Relaxed structures from a DFT study of an ordered monolayer of the thiol C18H38S (R-SH → RS* + H*, R = octadecyl, H* on a surface anion) on bare wurtzite ZnO(10-10)

They can include metastable forms, forms that only their symmetry keeps from distorting, and reference structures, such as a clean host or a free molecule. Many lattices were held, and may come from another functional. Learned potentials proposed many of the starting structures, and made any amorphous part.

A slab (54 C, 114 H, 32 O, 3 S and 32 Zn atoms), relaxed in rev-vdW-DF2 with the first 32 atoms held:
235
Lattice="12.9026 0 0 0 5.1962 0 0 0 54" pbc="T T F"
O 1.611 1.972 1
O 4.837 1.972 1
O 8.062 1.972 1
O 11.288 1.972 1
Zn 1.607 0.163 1.344
Zn 4.833 0.163 1.344
Zn 8.059 0.163 1.344
Zn 11.284 0.163 1.344
Zn 3.224 2.578 1.815
Zn 6.45 2.578 1.815
Zn 9.675 2.578 1.815
Zn 12.901 2.578 1.815
O 3.22 4.541 1.964
O 6.446 4.541 1.964
O 9.671 4.541 1.964
O 12.897 4.541 1.964
O 0.003 1.941 3.765
O 3.228 1.941 3.765
O 6.454 1.941 3.765
O 9.68 1.941 3.765
Zn -0.001 5.179 3.878
Zn 3.225 5.179 3.878
Zn 6.45 5.179 3.878
Zn 9.676 5.179 3.878
Zn 1.616 2.556 4.675
Zn 4.841 2.556 4.675
Zn 8.067 2.556 4.675
Zn 11.293 2.556 4.675
O 1.612 4.53 4.758
O 4.838 4.53 4.758
O 8.064 4.53 4.758
O 11.289 4.53 4.758
O 1.606 1.936 6.615
O 4.824 1.932 6.556
O 8.067 1.957 6.589
O 11.314 1.956 6.628
Zn 4.813 5.157 6.641
Zn 8.058 5.177 6.63
Zn 11.329 5.165 6.647
Zn 1.619 5.142 6.668
Zn 6.417 2.541 7.532
Zn 3.239 2.513 7.612
Zn 9.681 2.553 7.565
O 3.243 4.507 7.614
O 6.454 4.533 7.589
O 9.676 4.545 7.581
O 12.9 4.525 7.636
Zn 0.029 2.527 7.677
Zn 6.389 0.007 9.406
Zn 9.721 0.001 9.405
O 6.369 1.953 9.393
O 3.332 1.88 9.461
O 9.611 1.966 9.483
Zn 0.126 5.115 9.547
Zn 3.138 5.123 9.51
O 0.04 1.918 9.602
O 11.279 4.421 10.383
O 8.069 4.541 10.417
Zn 7.985 2.479 10.462
O 1.642 4.447 10.467
O 4.884 4.455 10.508
Zn 11.282 2.415 10.596
Zn 1.731 2.507 10.583
Zn 4.82 2.37 10.779
H 8.076 4.909 11.33
H 11.204 4.91 11.271
H 4.874 4.867 11.399
S 6.801 1.824 12.314
S 10.729 1.311 12.505
S 3.063 2.373 12.543
H 3.107 5.126 12.726
H 0.211 1.645 12.909
H 6.448 4.145 12.95
C 3.042 0.759 13.446
C 12.23 1.49 13.549
C 6.77 3.238 13.49
H 8.872 3.775 13.457
H 2.041 0.682 13.906
H 11.836 3.562 13.991
H 12.373 0.533 14.078
H 5.122 0.754 14.056
H 5.975 3.002 14.217
C 8.099 3.483 14.193
C 4.126 0.658 14.525
C 12.069 2.63 14.542
H 8.461 2.541 14.643
H 7.624 0.31 14.787
H 1.261 3.127 14.758
H 4.081 4.827 14.938
H 11.19 2.428 15.183
H 3.878 2.684 15.234
C 7.963 4.568 15.265
H 10.04 5.169 15.32
C 0.412 2.826 15.403
C 3.997 1.672 15.666
H 0.7 1.857 15.857
H 7.167 4.279 15.98
C 9.262 4.826 16.029
H 6.124 1.837 16.066
H 12.8 4.819 16.077
H 3.064 1.479 16.23
C 0.212 3.851 16.514
H 9.634 3.873 16.455
C 5.186 1.679 16.634
H 8.759 1.617 16.727
H 2.299 4.383 16.709
H 5.294 0.683 17.106
C 9.098 0.653 17.153
H 12.277 3.532 17.164
H 4.872 3.73 17.237
H 11.187 1.211 17.3
C 1.463 4.059 17.361
C 5.07 2.753 17.721
H 8.283 0.325 17.83
H 1.779 3.088 17.791
C 10.37 0.88 17.971
H 7.19 3.117 17.988
H 0.979 0.852 18.06
H 4.181 2.549 18.348
H 10.707 5.112 18.399
C 1.272 5.068 18.487
C 6.307 2.881 18.615
H 3.372 0.343 18.713
H 9.873 2.868 18.668
H 6.529 1.903 19.084
C 10.191 1.898 19.098
H 0.422 4.754 19.124
H 5.898 4.915 19.235
H 12.286 2.42 19.286
C 2.517 0.045 19.352
C 6.161 3.947 19.706
H 9.358 1.576 19.753
H 2.799 4.262 19.788
C 11.45 2.104 19.941
H 8.268 4.412 19.918
H 2.063 2.045 20.037
H 11.763 1.134 20.376
H 5.303 3.691 20.357
C 2.337 1.063 20.473
C 7.415 4.13 20.566
H 10.966 4.098 20.629
H 4.44 1.514 20.714
H 7.695 3.16 21.02
H 1.476 0.767 21.104
C 11.269 3.125 21.063
H 6.961 0.949 21.217
C 3.578 1.225 21.347
H 0.464 3.627 21.269
H 10.427 2.813 21.712
C 7.251 5.178 21.671
H 3.848 0.245 21.788
H 9.352 0.476 21.872
C 12.523 3.319 21.917
H 3.122 3.228 22.021
H 6.405 4.892 22.326
H 12.822 2.347 22.356
C 8.507 0.18 22.524
C 3.398 2.25 22.463
H 12.047 0.122 22.597
H 5.498 2.715 22.701
C 12.342 4.344 23.036
H 8.802 4.408 22.974
H 2.538 1.957 23.097
H 8.038 2.189 23.183
C 4.639 2.422 23.336
H 1.537 4.84 23.258
C 8.333 1.221 23.633
H 11.493 4.04 23.679
H 4.916 1.445 23.779
H 10.432 1.72 23.842
C 0.686 4.534 23.9
H 4.157 4.421 24.005
H 7.486 0.926 24.284
H 0.98 3.561 24.341
C 4.454 3.45 24.45
C 9.584 1.421 24.49
H 0.208 1.337 24.575
H 6.548 3.952 24.662
H 9.881 0.453 24.939
C 0.498 0.364 25.017
H 3.605 3.146 25.094
H 9.113 3.429 25.151
H 2.594 0.857 25.261
C 5.701 3.647 25.309
C 9.403 2.459 25.6
H 12.545 0.06 25.652
H 6 2.677 25.752
H 11.5 2.959 25.831
C 1.736 0.554 25.893
H 5.201 0.447 25.978
H 8.55 2.163 26.242
H 2.023 4.778 26.34
C 5.515 4.677 26.421
C 10.647 2.654 26.469
H 7.602 0.014 26.605
H 1.256 2.557 26.551
H 10.94 1.683 26.913
C 1.534 1.584 27.004
H 4.677 4.365 27.076
H 10.166 4.656 27.137
H 3.63 2.058 27.283
C 6.771 4.89 27.264
H 0.665 1.288 27.624
C 10.452 3.683 27.584
H 7.091 3.921 27.695
H 12.547 4.175 27.84
C 2.756 1.776 27.903
H 6.254 1.678 27.956
H 9.595 3.382 28.215
C 6.592 0.715 28.387
H 3.023 0.811 28.376
H 8.677 1.259 28.52
H 2.281 3.793 28.508
C 11.685 3.875 28.468
H 11.968 2.905 28.921
C 2.542 2.831 28.988
H 5.776 0.386 29.06
H 11.201 0.681 29.123
C 7.865 0.943 29.202
H 4.645 3.32 29.315
H 1.662 2.553 29.597
C 11.483 4.908 29.578
H 8.197 5.178 29.635
H 0.69 0.2 29.862
H 7.371 2.948 29.909
C 3.756 3.021 29.896
H 10.621 4.608 30.202
C 7.694 1.975 30.315
H 4.008 2.085 30.422
C 12.717 5.093 30.46
H 3.576 3.797 30.658
H 8.635 2.137 30.866
H 6.93 1.653 31.042
H 0.079 4.153 30.974
H 12.554 0.666 31.232

A slab (54 C, 114 H, 32 O, 3 S and 32 Zn atoms), relaxed in rev-vdW-DF2 with the first 32 atoms held:
235
Lattice="12.9026 0 0 0 5.1962 0 0 0 54" pbc="T T F"
O 1.611 1.972 1
O 4.837 1.972 1
O 8.062 1.972 1
O 11.288 1.972 1
Zn 1.607 0.163 1.344
Zn 4.833 0.163 1.344
Zn 8.059 0.163 1.344
Zn 11.284 0.163 1.344
Zn 3.224 2.578 1.815
Zn 6.45 2.578 1.815
Zn 9.675 2.578 1.815
Zn 12.901 2.578 1.815
O 3.22 4.541 1.964
O 6.446 4.541 1.964
O 9.671 4.541 1.964
O 12.897 4.541 1.964
O 0.003 1.941 3.765
O 3.228 1.941 3.765
O 6.454 1.941 3.765
O 9.68 1.941 3.765
Zn -0.001 5.179 3.878
Zn 3.225 5.179 3.878
Zn 6.45 5.179 3.878
Zn 9.676 5.179 3.878
Zn 1.616 2.556 4.675
Zn 4.841 2.556 4.675
Zn 8.067 2.556 4.675
Zn 11.293 2.556 4.675
O 1.612 4.53 4.758
O 4.838 4.53 4.758
O 8.064 4.53 4.758
O 11.289 4.53 4.758
O 4.788 1.933 6.582
O 8.1 1.941 6.568
O 1.613 1.952 6.63
O 11.303 1.957 6.618
Zn 8.061 5.165 6.639
Zn 11.309 5.172 6.632
Zn 4.809 5.146 6.655
Zn 1.625 5.163 6.652
Zn 6.443 2.532 7.487
O 6.455 4.513 7.545
Zn 0.008 2.54 7.636
Zn 9.675 2.54 7.595
O 0 4.536 7.62
O 3.204 4.521 7.635
O 9.693 4.532 7.582
Zn 3.228 2.524 7.67
O 6.486 1.876 9.311
Zn 6.328 5.125 9.433
Zn 9.711 5.187 9.405
O 9.642 1.954 9.507
Zn 3.318 5.114 9.536
Zn 0.03 5.177 9.463
O 3.271 1.917 9.586
O 12.887 1.949 9.558
O 8.093 4.492 10.339
O 1.602 4.429 10.442
O 11.306 4.447 10.425
O 4.86 4.462 10.445
Zn 7.991 2.424 10.511
Zn 4.973 2.525 10.512
Zn 11.282 2.437 10.649
Zn 1.657 2.413 10.667
H 8.092 4.784 11.276
H 1.529 4.931 11.323
H 11.177 4.94 11.3
H 3.763 0.708 12.074
S 10.354 1.347 12.424
S 6.536 2.427 12.359
H 7.686 0.326 12.712
S 1.49 1.354 12.673
H 5.933 0.157 12.998
C 3.235 0.858 13.029
C 6.806 0.802 13.172
H 4.216 4.204 13.499
H 3.73 1.691 13.556
H 2.459 4.104 13.616
C 3.322 4.758 13.846
H 12.253 4.737 13.862
H 12.086 2.034 13.986
C 11.189 1.405 14.066
C 11.553 0.012 14.577
C 7.145 0.961 14.648
H 8.221 4.287 14.592
H 10.646 4.574 14.606
H 8 1.657 14.738
H 10.481 1.899 14.754
H 6.304 1.429 15.193
H 6.618 4.158 15.313
C 7.513 4.807 15.268
C 3.448 4.959 15.357
H 4.501 3.087 15.475
H 4.265 0.484 15.551
H 2.529 0.225 15.767
H 0.381 3.392 15.809
H 0.2 0.713 15.91
C 12.204 0.068 15.964
H 2.858 3.009 16.119
C 3.761 3.648 16.08
H 9.227 3.059 16.513
C 12.596 3.892 16.52
H 9.04 0.382 16.588
H 11.696 3.249 16.577
H 11.514 0.565 16.676
C 8.148 4.924 16.651
C 8.553 3.571 17.229
H 7.45 0.235 17.346
H 7.659 2.923 17.317
H 5.416 1.957 17.432
H 5.221 4.483 17.434
C 4.333 3.822 17.486
H 1.395 2.071 17.791
H 1.256 4.597 17.843
C 0.349 3.965 17.903
C 4.733 2.493 18.123
H 3.604 4.347 18.135
H 3.84 1.845 18.22
H 10.307 1.791 18.441
C 0.718 2.6 18.491
H 10.147 4.309 18.491
H 12.711 1.973 18.56
C 9.247 3.671 18.585
H 12.569 4.488 18.602
C 9.642 2.313 19.159
H 8.741 1.675 19.251
H 8.581 4.192 19.301
H 6.47 0.748 19.377
H 6.316 3.271 19.376
C 5.417 2.633 19.482
H 2.425 0.79 19.754
H 2.288 3.317 19.801
C 1.381 2.685 19.868
C 5.814 1.288 20.088
H 4.913 0.656 20.201
H 4.748 3.172 20.182
H 11.381 0.517 20.383
H 11.244 3.038 20.419
H 0.849 0.695 20.545
C 1.757 1.324 20.459
C 10.338 2.408 20.514
H 0.703 3.212 20.569
C 10.721 1.05 21.097
H 9.814 0.421 21.192
H 9.678 2.939 21.228
H 7.433 2.03 21.32
H 7.557 4.702 21.318
C 6.526 1.405 21.435
H 3.345 2.052 21.74
H 3.492 4.725 21.705
C 2.441 1.418 21.825
C 6.91 0.052 22.033
H 5.876 1.95 22.148
H 6.001 4.626 22.147
H 12.449 4.448 22.334
C 2.829 0.062 22.416
H 12.325 1.775 22.355
C 11.416 1.15 22.453
H 1.772 1.947 22.534
H 1.926 4.625 22.515
C 11.793 4.99 23.045
H 10.884 4.365 23.147
H 10.758 1.689 23.163
H 8.539 0.774 23.263
H 8.637 3.446 23.272
C 7.624 0.16 23.379
H 4.43 0.801 23.674
H 4.586 3.476 23.656
C 3.529 0.166 23.773
C 7.994 4.002 23.983
H 6.98 0.715 24.091
H 7.079 3.39 24.099
H 0.497 0.527 24.296
H 0.636 3.204 24.282
C 3.924 4.009 24.367
C 12.494 5.095 24.399
H 2.867 0.697 24.486
H 3.023 3.373 24.47
C 12.88 3.742 24.993
H 11.837 0.438 25.11
H 11.974 3.112 25.096
H 9.727 2.206 25.234
H 9.62 4.727 25.214
C 8.706 4.113 25.33
H 5.68 2.234 25.625
H 5.527 4.756 25.617
C 4.624 4.123 25.721
C 9.077 2.762 25.94
H 8.062 4.67 26.039
H 8.164 2.146 26.052
H 1.728 1.967 26.237
H 1.581 4.483 26.243
C 5.017 2.776 26.329
C 0.677 3.853 26.347
H 4.115 2.143 26.437
H 3.963 4.662 26.429
C 1.063 2.501 26.945
H 0.159 1.87 27.04
H 0.017 4.392 27.055
H 10.813 0.979 27.221
H 10.694 3.495 27.177
C 9.78 2.881 27.291
H 6.761 1.01 27.611
H 6.618 3.534 27.574
C 5.713 2.905 27.684
C 10.15 1.535 27.915
H 9.24 0.913 28.019
H 9.13 3.441 27.992
H 2.837 0.74 28.174
H 2.653 3.244 28.218
C 6.099 1.564 28.308
C 1.753 2.603 28.306
H 5.195 0.936 28.421
H 5.052 3.455 28.383
H 1.255 0.599 28.941
C 2.15 1.244 28.881
H 1.084 3.122 29.021
H 11.744 2.288 29.163
H 11.879 4.945 29.224
C 10.837 1.665 29.275
H 7.717 2.295 29.542
H 7.779 4.947 29.639
C 6.794 1.699 29.663
C 11.21 0.318 29.892
H 10.174 2.219 29.965
H 10.316 4.894 30.065
H 3.706 1.974 30.226
C 7.128 0.35 30.299
C 2.805 1.339 30.258
H 6.148 2.28 30.347
H 6.213 4.957 30.477
H 3.105 0.348 30.636
H 11.727 0.441 30.857
H 2.113 1.783 30.993
H 7.647 0.469 31.263

A slab (54 C, 114 H, 32 O, 3 S and 32 Zn atoms), relaxed in rev-vdW-DF2 with the first 32 atoms held:
235
Lattice="-6.4513 5.1962 0 -6.4513 -5.1962 0 0 0 54" pbc="T T F"
O -8.066 -3.225 1
O -4.84 -3.225 1
O -8.066 1.972 1
O -4.84 1.971 1
Zn -11.295 0.163 1.344
Zn -8.07 0.163 1.344
Zn -4.844 0.163 1.344
Zn -1.618 0.163 1.344
Zn -6.453 -2.618 1.815
Zn -9.678 2.578 1.815
Zn -6.453 2.578 1.815
Zn -3.227 2.578 1.815
O -9.682 -0.655 1.964
O -6.457 -0.655 1.964
O -3.231 -0.655 1.964
O -6.457 4.541 1.964
O -6.449 -3.255 3.765
O -9.674 1.941 3.765
O -6.449 1.941 3.765
O -3.223 1.941 3.765
Zn -9.678 -0.017 3.878
Zn -6.452 -0.017 3.878
Zn -3.227 -0.017 3.878
Zn -6.452 5.179 3.878
Zn -8.061 -2.64 4.675
Zn -4.836 -2.64 4.675
Zn -8.061 2.556 4.675
Zn -4.836 2.556 4.675
O -11.29 -0.666 4.758
O -8.065 -0.666 4.758
O -4.839 -0.666 4.758
O -1.613 -0.666 4.758
O -8.06 -3.238 6.616
O -4.842 -3.242 6.611
Zn -11.291 -0.028 6.642
Zn -8.065 -0.044 6.643
Zn -1.61 -0.02 6.641
O -8.07 1.933 6.557
O -4.853 1.941 6.593
Zn -4.848 -0.046 6.657
Zn -6.448 -2.658 7.633
O -9.683 -0.697 7.588
O -6.469 -0.675 7.607
O -3.21 -0.633 7.613
Zn -6.482 2.524 7.58
Zn -3.245 2.504 7.605
Zn -9.65 2.571 7.564
O -6.452 4.534 7.614
Zn -9.649 0.023 9.392
O -6.549 1.94 9.439
O -9.569 1.957 9.418
Zn -3.32 -0.088 9.524
Zn -6.375 -0.027 9.485
O -3.276 1.922 9.514
Zn -6.467 5.146 9.461
O -6.457 -3.277 9.555
O -11.252 -0.722 10.396
O -8.079 -0.712 10.44
O -4.873 -0.713 10.439
Zn -4.767 -2.634 10.491
O -1.608 -0.696 10.532
Zn -8.103 -2.783 10.6
Zn -4.902 2.342 10.554
Zn -8.052 2.427 10.804
H -11.214 -0.288 11.282
H -8.088 -0.365 11.358
H -1.59 -0.224 11.401
S -10.04 1.723 12.317
S -6.15 1.996 12.453
S -8.459 -3.364 12.762
H -11.22 -1.278 12.935
H -6.792 -1.595 13.12
H -4.41 -1.353 13.139
H -6.483 4.301 13.232
H -8.463 -1.005 13.334
C -5.703 3.532 13.374
C -4.016 -2.255 13.636
C -7.773 -1.84 13.559
H -2.055 -1.413 13.942
H -4.83 -2.715 14.222
C -2.851 -1.888 14.543
H -10.44 -0.289 14.935
C -5.44 3.307 14.856
H -8.863 2.395 14.989
H -4.693 2.499 14.976
C -7.644 -1.96 15.074
H -6.269 -0.289 15.189
H -3.752 -0.028 15.171
H -6.918 -2.758 15.326
H -12.098 0.223 15.253
H -7.957 0.146 15.443
H -6.36 2.977 15.371
H -8.613 -2.274 15.506
C -11.368 -0.585 15.463
C -3.3 -0.922 15.644
C -7.2 -0.626 15.684
H -1.383 0.023 15.966
H -4.097 -1.399 16.247
C -2.166 -0.477 16.568
C -11.105 -0.629 16.964
H -9.694 1.012 16.968
H -8.14 3.828 17.023
H -4.924 -3.7 17.217
H -10.349 -1.408 17.192
C -6.984 -0.662 17.198
H -5.636 1.029 17.243
H -3.111 1.357 17.218
H -6.213 -1.42 17.445
C -10.628 0.723 17.49
H -7.332 1.45 17.506
H -5.575 4.266 17.497
H -7.913 -0.997 17.7
C -2.634 0.466 17.675
C -6.558 0.697 17.758
H -7.179 -3.763 18.02
H -3.425 -0.032 18.27
C -1.512 0.918 18.609
C -10.402 0.763 18.997
H -9.032 2.44 18.978
H -1.025 0.027 19.054
H -4.277 -2.308 19.2
H -8.939 -2.469 19.285
H -9.64 0.009 19.279
C -6.324 0.709 19.269
H -4.979 2.403 19.283
H -5.545 -0.037 19.528
H -11.333 0.464 19.516
C -9.966 2.139 19.494
H -6.678 2.827 19.526
C -8.443 -3.355 19.729
H -7.245 0.378 19.789
C -5.904 2.081 19.799
H -6.544 -2.373 20.066
H -2.77 1.323 20.323
C -7.323 -2.89 20.659
H -1.942 -1.315 20.99
C -9.757 2.199 21.004
H -6.829 -3.775 21.108
H -3.642 -0.872 21.206
H -10.785 -1.38 21.311
H -8.315 -1.085 21.324
H -8.995 1.449 21.299
C -5.679 2.121 21.31
H -4.24 -3.298 21.515
C -2.877 -1.619 21.501
H -6.034 4.243 21.542
H -4.903 1.379 21.586
C -7.808 -1.963 21.774
H -6.603 1.799 21.829
C -5.261 3.5 21.825
H -5.913 -0.967 22.091
H -8.579 -2.483 22.375
C -6.689 -1.478 22.694
C -2.674 -1.562 23.013
H -1.311 0.12 23.008
H -6.189 -2.354 23.155
H -3.011 0.563 23.22
H -10.158 0.056 23.338
H -7.678 0.336 23.333
H -8.365 2.884 23.309
C -5.044 3.55 23.337
H -3.611 -1.864 23.52
C -2.247 -0.185 23.516
H -11.861 0.474 23.565
H -4.267 2.811 23.62
C -7.176 -0.537 23.795
C -11.086 -0.265 23.85
H -5.97 3.227 23.852
H -5.282 0.46 24.114
H -7.952 -1.048 24.398
C -6.061 -0.047 24.716
H -7.132 -3.646 25.028
C -2.048 -0.129 25.029
H -8.831 -3.199 25.232
H -5.564 -0.92 25.184
H -1.29 -0.881 25.326
H -7.044 1.776 25.344
C -10.874 -0.212 25.363
H -9.547 1.496 25.362
H -2.986 -0.428 25.533
C -1.619 1.248 25.532
H -4.8 -3.29 25.587
H -10.094 -0.947 25.649
C -6.551 0.9 25.811
H -11.8 -0.539 25.875
C -10.473 1.172 25.874
H -4.657 1.894 26.146
H -7.335 0.395 26.408
C -5.439 1.382 26.741
C -7.877 -3.889 27.047
H -6.536 -2.19 27.039
H -8.241 -1.77 27.246
H -4.945 0.504 27.202
H -7.111 -4.631 27.347
C -10.261 1.23 27.387
H -8.938 2.94 27.364
H -6.414 3.205 27.382
C -7.468 -2.505 27.548
H -2.363 0.997 27.547
H -4.19 -1.847 27.592
H -9.48 0.499 27.677
C -5.934 2.318 27.843
C -3.409 -2.577 27.885
H -11.186 0.905 27.902
H -10.496 -1.892 28.221
H -6.73 1.811 28.422
C -4.831 2.777 28.795
H -5.943 -0.722 29.023
C -7.268 -2.428 29.061
H -7.65 -0.309 29.208
H -4.341 1.888 29.241
H -1.885 -0.777 29.327
H -6.49 -3.154 29.369
C -3.188 -2.496 29.395
C -6.875 -1.029 29.536
H -5.829 4.571 29.476
H -8.198 -2.743 29.572
H -3.587 -0.38 29.581
H -8.849 1.981 29.69
H -4.105 -2.822 29.924
C -2.794 -1.097 29.869
C -5.336 3.683 29.917
H -9.899 -0.504 30.328
H -6.123 3.151 30.484
C -10.679 -1.066 30.868
C -6.687 -0.926 31.048
H -10.196 -1.936 31.344
H -5.904 -1.619 31.397
C -2.549 -1.012 31.374
H -6.393 0.092 31.353
H -7.617 -1.181 31.58
H -11.064 -0.416 31.67
H -2.244 0.002 31.679
H -8.203 3.489 31.685
H -3.456 -1.275 31.941

A slab (32 O and 32 Zn atoms), relaxed in rev-vdW-DF2 with the first 32 atoms held:
64
Lattice="12.9026 0 0 0 5.1962 0 0 0 54" pbc="T T F"
O 1.611 1.972 1
O 4.837 1.972 1
O 8.062 1.972 1
O 11.288 1.972 1
Zn 1.607 0.163 1.344
Zn 4.833 0.163 1.344
Zn 8.059 0.163 1.344
Zn 11.284 0.163 1.344
Zn 3.224 2.578 1.815
Zn 6.45 2.578 1.815
Zn 9.675 2.578 1.815
Zn 12.901 2.578 1.815
O 3.22 4.541 1.964
O 6.446 4.541 1.964
O 9.671 4.541 1.964
O 12.897 4.541 1.964
O 0.003 1.941 3.765
O 3.228 1.941 3.765
O 6.454 1.941 3.765
O 9.68 1.941 3.765
Zn -0.001 5.179 3.878
Zn 3.225 5.179 3.878
Zn 6.45 5.179 3.878
Zn 9.676 5.179 3.878
Zn 1.616 2.556 4.675
Zn 4.841 2.556 4.675
Zn 8.067 2.556 4.675
Zn 11.293 2.556 4.675
O 1.612 4.53 4.758
O 4.838 4.53 4.758
O 8.064 4.53 4.758
O 11.289 4.53 4.758
O 1.616 1.927 6.585
O 4.841 1.925 6.586
O 8.067 1.926 6.586
O 11.292 1.927 6.586
Zn 1.616 5.135 6.674
Zn 4.841 5.134 6.675
Zn 8.065 5.134 6.674
Zn 11.291 5.136 6.673
Zn 0.003 2.554 7.519
Zn 3.229 2.553 7.519
Zn 6.454 2.552 7.519
Zn 9.679 2.553 7.52
O 0.002 4.529 7.63
O 3.228 4.528 7.631
O 6.453 4.527 7.632
O 9.679 4.528 7.631
O 0.004 1.913 9.45
O 3.231 1.913 9.451
O 6.457 1.912 9.451
O 9.681 1.913 9.451
Zn 0.002 5.133 9.602
Zn 3.229 5.133 9.604
Zn 6.455 5.132 9.605
Zn 9.68 5.132 9.604
Zn 1.618 2.721 10.136
Zn 4.844 2.721 10.136
Zn 8.069 2.721 10.138
Zn 11.294 2.722 10.136
O 1.615 4.548 10.479
O 4.842 4.548 10.48
O 8.068 4.548 10.482
O 11.293 4.548 10.481

A slab (36 C, 76 H, 24 O, 2 S and 24 Zn atoms), relaxed in rev-vdW-DF2 with the first 24 atoms held:
162
Lattice="9.677 0 0 0 5.1962 0 0 0 54" pbc="T T F"
O 1.611 1.972 1
O 4.837 1.972 1
O 8.062 1.972 1
Zn 1.607 0.163 1.344
Zn 4.833 0.163 1.344
Zn 8.059 0.163 1.344
Zn 3.224 2.578 1.815
Zn 6.45 2.578 1.815
Zn 9.676 2.578 1.815
O 3.22 4.541 1.964
O 6.446 4.541 1.964
O 9.671 4.541 1.964
O 0.003 1.941 3.765
O 3.228 1.941 3.765
O 6.454 1.941 3.765
Zn -0.001 5.179 3.878
Zn 3.225 5.179 3.878
Zn 6.45 5.179 3.878
Zn 1.616 2.556 4.675
Zn 4.841 2.556 4.675
Zn 8.067 2.556 4.675
O 1.612 4.53 4.758
O 4.838 4.53 4.758
O 8.064 4.53 4.758
O 1.551 1.934 6.577
O 4.896 1.942 6.573
O 8.065 1.952 6.635
Zn 4.854 5.164 6.642
Zn 1.578 5.149 6.654
Zn 8.078 5.162 6.653
Zn 3.221 2.534 7.442
O 3.233 4.513 7.532
Zn 6.457 2.535 7.641
O 6.457 4.53 7.628
Zn 9.672 2.534 7.67
O 9.658 4.532 7.651
O 3.24 1.871 9.261
Zn 3.102 5.117 9.41
Zn 6.492 5.183 9.458
O 0.019 1.931 9.591
O 6.423 1.956 9.584
Zn 0.096 5.132 9.56
O 4.852 4.485 10.415
Zn 4.716 2.414 10.476
Zn 1.727 2.538 10.478
O 8.062 4.442 10.459
O 1.644 4.469 10.451
Zn 8.105 2.428 10.697
H 4.81 4.841 11.328
H 7.994 4.936 11.342
S 3.217 1.959 12.248
H 3.256 4.374 12.542
S 7.671 1.372 12.667
H 0.368 0.874 13.056
C 3.351 3.512 13.22
H 5.505 3.321 13.391
C 9.2 1.197 13.689
H 0.215 3.246 13.786
H 2.467 3.546 13.873
C 4.63 3.526 14.04
H 5.062 0.451 14.059
H 8.972 0.368 14.382
C 9.556 2.453 14.484
H 4.6 2.689 14.761
C 4.856 4.84 14.785
H 8.644 2.842 14.973
H 1.859 1.766 15.065
H 6.908 4.352 15.226
H 3.934 5.136 15.325
C 0.954 2.187 15.548
H 6.693 1.579 15.706
H 1.637 4.246 15.668
C 6.016 4.726 15.768
H 0.59 1.402 16.24
C 1.331 3.434 16.357
C 6.364 0.841 16.463
H 5.778 3.956 16.527
H 5.452 1.266 16.929
H 3.338 2.788 16.857
H 0.432 3.814 16.881
H 8.346 0.225 17.063
H 3.189 0.034 17.423
C 2.449 3.196 17.378
C 7.442 0.668 17.528
H 8.179 2.701 17.485
H 2.133 2.414 18.096
C 2.85 4.461 18.143
C 7.824 1.966 18.233
H 7.1 5.126 18.28
H 1.956 4.887 18.639
H 6.921 2.415 18.692
H 4.828 3.775 18.706
H 0.114 1.308 18.844
H 4.747 1.049 19.153
C 3.944 4.235 19.191
C 8.892 1.767 19.305
H 9.656 3.79 19.266
C 4.37 0.325 19.902
H 3.592 3.498 19.939
C 9.293 3.058 20.012
H 8.531 1.033 20.052
H 3.478 0.803 20.357
H 8.394 3.518 20.47
H 6.322 4.827 20.536
H 1.573 2.376 20.629
H 6.247 2.122 20.912
C 5.432 0.117 20.984
H 1.481 4.861 21.022
C 0.682 2.852 21.085
C 5.859 1.416 21.671
H 5.051 4.602 21.743
H 0.31 2.133 21.84
C 1.099 4.147 21.777
H 4.966 1.907 22.108
H 0.204 4.63 22.219
H 7.803 0.726 22.332
H 3.042 3.452 22.426
H 7.72 3.225 22.679
H 2.969 0.75 22.781
C 6.91 1.219 22.765
C 2.151 3.945 22.865
C 7.332 2.524 23.442
C 2.573 0.05 23.543
H 6.521 0.518 23.529
H 1.762 3.241 23.627
H 6.437 3.016 23.874
H 1.677 0.546 23.969
H 9.28 1.854 24.108
H 4.506 4.551 24.221
C 8.381 2.338 24.539
H 9.167 4.353 24.453
H 4.436 1.853 24.555
C 3.612 5.05 24.645
C 8.787 3.647 25.216
C 4.032 1.159 25.318
H 7.997 1.633 25.301
H 3.212 4.354 25.407
H 7.887 4.128 25.649
H 3.134 1.66 25.732
H 1.065 2.998 25.883
H 5.956 0.46 26.018
H 0.935 0.296 26.23
H 5.905 2.956 26.314
C 0.16 3.472 26.313
C 5.063 0.971 26.43
C 0.551 4.785 26.991
C 5.492 2.282 27.087
H 9.458 2.764 27.075
H 4.654 0.289 27.201
H 9.32 0.065 27.413
H 4.599 2.796 27.49
H 2.495 4.14 27.68
H 7.415 1.567 27.825
H 2.383 1.455 28.022
C 1.591 4.62 28.099
C 6.517 2.084 28.202
H 6.84 3.044 28.635
C 1.972 0.747 28.76
H 1.203 3.919 28.861
H 6.099 1.47 29.017
H 1.092 1.227 29.219
H 2.728 0.608 29.549
